Relaxed structures: Pm-3m TlBr(110) on I41/amd TiO2(112)

4 cells of TlBr(110) on 3 of TiO2(112), with [1-10] along [11-1]; the film is strained by +1.6% and −2.3% in the plane and +0.7% along its normal. The learned potential PET-MAD placed the film on the substrate, for up to three pairs of terminations. DFT then relaxed up to 6 Å on each side of the interface, with the rest of the substrate held and the rest of the film rigid, and the same atoms of each slab alone.

The interface (28 Br, 96 O, 48 Ti and 28 Tl atoms), relaxed in r2SCAN+rVV10:
200
Lattice="0 5.4594 0 -16.0597 0 0 0 0 51.2" pbc="T T F"
O -10.784 2.22 6.66
O -5.431 2.22 6.66
O -0.078 2.22 6.66
O -11.97 4.95 6.662
O -6.616 4.95 6.662
O -1.263 4.95 6.662
Ti -11.832 1.005 7.647
Ti -6.478 1.005 7.647
Ti -1.125 1.005 7.647
Ti -10.923 3.733 7.647
Ti -5.57 3.733 7.647
Ti -0.217 3.733 7.647
O -15.993 0.151 8.641
O -10.64 0.151 8.641
O -5.286 0.151 8.641
O -12.113 2.88 8.642
O -6.76 2.88 8.642
O -1.406 2.88 8.642
O -13.38 0.786 8.902
O -8.027 0.786 8.902
O -2.674 0.786 8.902
O -14.726 3.515 8.904
O -9.373 3.515 8.904
O -4.019 3.515 8.904
Ti -13.465 2.453 9.929
Ti -8.112 2.453 9.929
Ti -2.759 2.453 9.929
Ti -14.641 5.182 9.926
Ti -9.287 5.182 9.926
Ti -3.934 5.182 9.926
O -14.734 1.464 10.895
O -9.381 1.464 10.895
O -4.028 1.464 10.895
O -13.372 4.193 10.896
O -8.019 4.193 10.896
O -2.665 4.193 10.896
O -12.069 2.121 11.28
O -6.716 2.121 11.28
O -1.363 2.121 11.28
O -16.037 4.851 11.278
O -10.683 4.851 11.278
O -5.33 4.851 11.278
Ti -10.707 1.102 12.241
Ti -5.353 1.102 12.241
Ti 0 1.102 12.241
Ti -12.045 3.832 12.241
Ti -6.692 3.832 12.241
Ti -1.338 3.832 12.241
O -12.045 0.102 13.214
O -6.692 0.102 13.214
O -1.338 0.102 13.214
O -10.707 2.831 13.214
O -5.353 2.831 13.214
O 0 2.831 13.214
O -14.721 0.79 13.601
O -9.368 0.79 13.601
O -4.015 0.79 13.601
O -13.383 3.52 13.601
O -8.03 3.52 13.601
O -2.677 3.52 13.601
Ti -14.721 2.519 14.574
Ti -9.368 2.519 14.574
Ti -4.015 2.519 14.574
Ti -13.383 5.249 14.574
Ti -8.03 5.249 14.574
Ti -2.677 5.249 14.574
O -13.383 1.519 15.547
O -8.03 1.519 15.547
O -2.677 1.519 15.547
O -14.721 4.249 15.547
O -9.368 4.249 15.547
O -4.015 4.249 15.547
O -10.707 2.208 15.934
O -5.353 2.208 15.934
O 0 2.208 15.934
O -12.045 4.937 15.934
O -6.692 4.937 15.934
O -1.338 4.937 15.934
Ti -12.045 1.207 16.907
Ti -6.692 1.207 16.907
Ti -1.338 1.207 16.907
Ti -10.707 3.937 16.907
Ti -5.353 3.937 16.907
Ti 0 3.937 16.907
O -10.707 0.207 17.88
O -5.353 0.207 17.88
O 0 0.207 17.88
O -12.045 2.937 17.88
O -6.692 2.937 17.88
O -1.338 2.937 17.88
O -13.383 0.895 18.267
O -8.03 0.895 18.267
O -2.677 0.895 18.267
O -14.721 3.625 18.267
O -9.368 3.625 18.267
O -4.015 3.625 18.267
Ti -13.383 2.625 19.239
Ti -8.03 2.625 19.239
Ti -2.677 2.625 19.239
Ti -14.721 5.354 19.239
Ti -9.368 5.354 19.239
Ti -4.015 5.354 19.239
O -14.732 1.613 20.206
O -9.402 1.619 20.197
O -4.063 1.62 20.166
O -2.675 4.346 20.23
O -13.326 4.354 20.174
O -8.02 4.354 20.205
O -12.039 2.264 20.585
O -6.707 2.282 20.59
O -1.349 2.3 20.603
O -16.041 4.997 20.614
O -10.689 4.999 20.593
O -5.354 4.998 20.599
Ti -10.761 1.281 21.549
Ti -11.986 4.011 21.532
Ti -6.651 4.016 21.529
Ti -5.373 1.257 21.599
Ti -0.096 1.292 21.588
Ti -1.304 4.063 21.599
O -11.981 0.19 22.629
O -1.356 0.274 22.572
O -10.762 2.922 22.618
O -5.46 2.935 22.613
O -0.029 2.946 22.643
O -6.638 0.21 22.654
O -3.935 0.973 22.744
O -13.403 3.601 22.716
O -9.343 0.894 22.783
O -8.021 3.634 22.821
O -14.743 0.84 22.855
O -2.617 3.653 22.938
Ti -14.508 2.752 23.793
Ti -9.208 2.79 23.808
Ti -3.942 2.821 23.778
Ti -13.517 0.022 23.853
Ti -8.229 0.049 23.859
Ti -2.924 0.048 24.036
O -4.211 4.401 24.691
O -13.422 1.561 24.824
O -9.368 4.31 24.77
O -8.198 1.581 24.877
O -14.401 4.199 24.884
O -3.239 1.637 25.008
Br -1.088 4.985 25.752
Tl -6.084 2.043 27.339
Tl -2.241 2.144 27.39
Tl -13.88 2.202 27.43
Br -12.12 4.885 27.428
Tl -9.91 2.081 27.454
Br -8.012 4.84 27.609
Br -4.162 4.88 27.843
Br -0.029 2.112 30.118
Br -8.146 2.108 30.226
Tl -10.083 4.837 30.24
Br -12.097 2.121 30.251
Tl -6.145 4.83 30.331
Br -4.12 2.124 30.399
Tl -2.204 4.85 30.353
Tl -14.063 4.863 30.361
Tl -14.142 2.119 33.103
Tl -10.127 2.119 33.103
Tl -6.112 2.119 33.103
Tl -2.098 2.119 33.103
Br -12.135 4.849 33.103
Br -8.12 4.849 33.103
Br -4.105 4.849 33.103
Br -0.09 4.849 33.103
Br -12.135 2.119 35.917
Br -8.12 2.119 35.917
Br -4.105 2.119 35.917
Br -0.09 2.119 35.917
Tl -14.142 4.849 35.917
Tl -10.127 4.849 35.917
Tl -6.112 4.849 35.917
Tl -2.098 4.849 35.917
Tl -14.142 2.119 38.731
Tl -10.127 2.119 38.731
Tl -6.112 2.119 38.731
Tl -2.098 2.119 38.731
Br -12.135 4.849 38.731
Br -8.12 4.849 38.731
Br -4.105 4.849 38.731
Br -0.09 4.849 38.731
Br -12.143 2.124 41.618
Br -8.128 2.124 41.618
Br -4.113 2.124 41.618
Br -0.098 2.124 41.618
Tl -14.147 4.853 41.614
Tl -10.132 4.853 41.614
Tl -6.117 4.853 41.614
Tl -2.102 4.853 41.614
Tl -14.161 2.116 44.412
Tl -10.146 2.116 44.412
Tl -6.131 2.116 44.412
Tl -2.116 2.116 44.412
Br -12.155 4.856 44.409
Br -8.14 4.856 44.409
Br -4.125 4.856 44.409
Br -0.11 4.856 44.409

The strained slab of Pm-3m TlBr(110) alone (28 Br and 28 Tl atoms), relaxed in r2SCAN+rVV10:
56
Lattice="0 5.4594 0 -16.0597 0 0 0 0 30.24" pbc="T T F"
Br -12.174 4.853 6.698
Br -8.158 4.852 6.697
Br -4.144 4.852 6.696
Br -0.129 4.852 6.696
Tl -14.182 2.117 6.766
Tl -10.164 2.12 6.766
Tl -6.15 2.123 6.765
Tl -2.135 2.112 6.764
Br -12.17 2.122 9.424
Br -8.155 2.122 9.425
Br -4.141 2.121 9.425
Br -0.126 2.121 9.426
Tl -2.135 4.849 9.426
Tl -14.18 4.851 9.425
Tl -10.165 4.852 9.425
Tl -6.149 4.853 9.426
Tl -14.167 2.12 12.304
Tl -10.152 2.12 12.304
Tl -6.138 2.12 12.304
Tl -2.123 2.12 12.304
Br -12.16 4.849 12.304
Br -8.145 4.849 12.304
Br -4.13 4.849 12.304
Br -0.115 4.849 12.304
Br -12.16 2.12 15.118
Br -8.145 2.12 15.118
Br -4.13 2.12 15.118
Br -0.115 2.12 15.118
Tl -14.167 4.849 15.118
Tl -10.152 4.849 15.118
Tl -6.138 4.849 15.118
Tl -2.123 4.849 15.118
Tl -14.167 2.12 17.932
Tl -10.152 2.12 17.932
Tl -6.138 2.12 17.932
Tl -2.123 2.12 17.932
Br -12.16 4.849 17.932
Br -8.145 4.849 17.932
Br -4.13 4.849 17.932
Br -0.115 4.849 17.932
Br -12.168 2.125 20.819
Br -8.153 2.125 20.819
Br -4.138 2.125 20.819
Br -0.123 2.125 20.819
Tl -14.172 4.853 20.815
Tl -10.157 4.853 20.815
Tl -6.142 4.853 20.815
Tl -2.127 4.853 20.815
Tl -14.186 2.116 23.612
Tl -10.171 2.116 23.612
Tl -6.156 2.116 23.612
Tl -2.142 2.116 23.612
Br -12.18 4.856 23.61
Br -8.165 4.856 23.61
Br -4.15 4.856 23.61
Br -0.135 4.856 23.61
